Relaxed structures: SnO on In2Se3-tet

In the stack, the two sheets are strained by up to about 3% to share a cell.

The stack (In24O24Se36Sn24), relaxed in r2SCAN+rVV10:
108
Lattice="11.9927 0 0 -4.3902 14.123 0 0 0 26.9339" pbc="T T F"
Se 0.009 0.007 7
Se 4.006 0.007 7.001
Se 8.003 0.007 7
Se 1.91 3.538 7.001
Se 5.907 3.538 7.001
Se 9.904 3.537 7.001
Se -0.188 7.068 7.001
Se 3.811 7.069 7
Se 7.809 7.068 7.001
Se -2.284 10.599 7.001
Se 1.712 10.599 7.001
Se 5.712 10.599 6.999
In -0.075 2.346 8.311
In 3.925 2.348 8.315
In 7.92 2.346 8.314
In 1.826 5.879 8.311
In 5.825 5.88 8.315
In 9.82 5.878 8.315
In -0.272 9.409 8.314
In 3.727 9.41 8.311
In 7.725 9.41 8.315
In -2.367 12.94 8.315
In 1.629 12.939 8.314
In 5.627 12.939 8.31
Se 1.961 1.176 9.993
Se 5.961 1.175 9.992
Se 9.958 1.175 9.994
Se -0.136 4.707 9.997
Se 3.863 4.705 9.996
Se 7.861 4.705 9.998
Se -2.23 8.237 9.998
Se 1.768 8.236 9.995
Se 5.767 8.234 9.994
Se -0.33 11.768 9.992
Se 3.671 11.766 9.989
Se 7.667 11.766 9.994
In 1.978 1.19 12.505
In 5.978 1.191 12.503
In 9.977 1.19 12.507
In -0.118 4.72 12.511
In 3.88 4.718 12.508
In 7.88 4.72 12.512
In 1.784 8.249 12.508
In 5.785 8.248 12.507
In -2.212 8.251 12.512
In -0.313 11.783 12.504
In 3.688 11.781 12.5
In 7.685 11.781 12.507
Se 1.88 3.525 13.75
Se 5.882 3.518 13.746
Se 3.793 7.054 13.747
Se -2.301 10.588 13.749
Se 1.698 10.589 13.734
Se 5.696 10.578 13.741
Se -0.411 14.12 13.734
Se 3.59 14.106 13.735
Se 7.586 14.114 13.748
Se 9.879 3.52 13.756
Se -0.207 7.058 13.755
Se 7.791 7.05 13.755
Sn 8.124 0.766 17.579
Sn -0.239 1.937 17.568
Sn 3.398 3.11 17.57
Sn 7.032 4.294 17.571
Sn -1.337 5.465 17.568
Sn 2.291 6.641 17.569
Sn 5.927 7.822 17.567
Sn -2.435 8.99 17.569
Sn 1.193 10.169 17.58
Sn 4.823 11.356 17.575
Sn -3.531 12.524 17.569
Sn 0.106 13.7 17.58
O 6.309 0.171 18.724
O 9.94 1.348 18.72
O 1.578 2.524 18.713
O 5.211 3.701 18.716
O 8.842 4.878 18.72
O 0.478 6.053 18.717
O 4.111 7.231 18.714
O 7.741 8.407 18.716
O -0.622 9.583 18.721
O 3.012 10.762 18.722
O 6.645 11.939 18.715
O -1.717 13.115 18.717
O 0.31 0.17 18.777
O 3.941 1.345 18.784
O 7.573 2.527 18.789
O -0.787 3.701 18.78
O 2.844 4.876 18.779
O 6.476 6.057 18.781
O -1.885 7.23 18.783
O 1.746 8.405 18.787
O 5.378 9.587 18.779
O -2.982 10.761 18.779
O 0.649 11.936 18.792
O 4.28 13.119 18.787
Sn 2.125 0.76 19.932
Sn 5.758 1.937 19.936
Sn 9.391 3.113 19.937
Sn 1.028 4.289 19.932
Sn 4.66 5.466 19.932
Sn 8.292 6.642 19.935
Sn -0.07 7.819 19.936
Sn 3.563 8.995 19.934
Sn 7.194 10.173 19.933
Sn -1.169 11.35 19.936
Sn 2.465 12.527 19.939
Sn 6.098 13.704 19.935
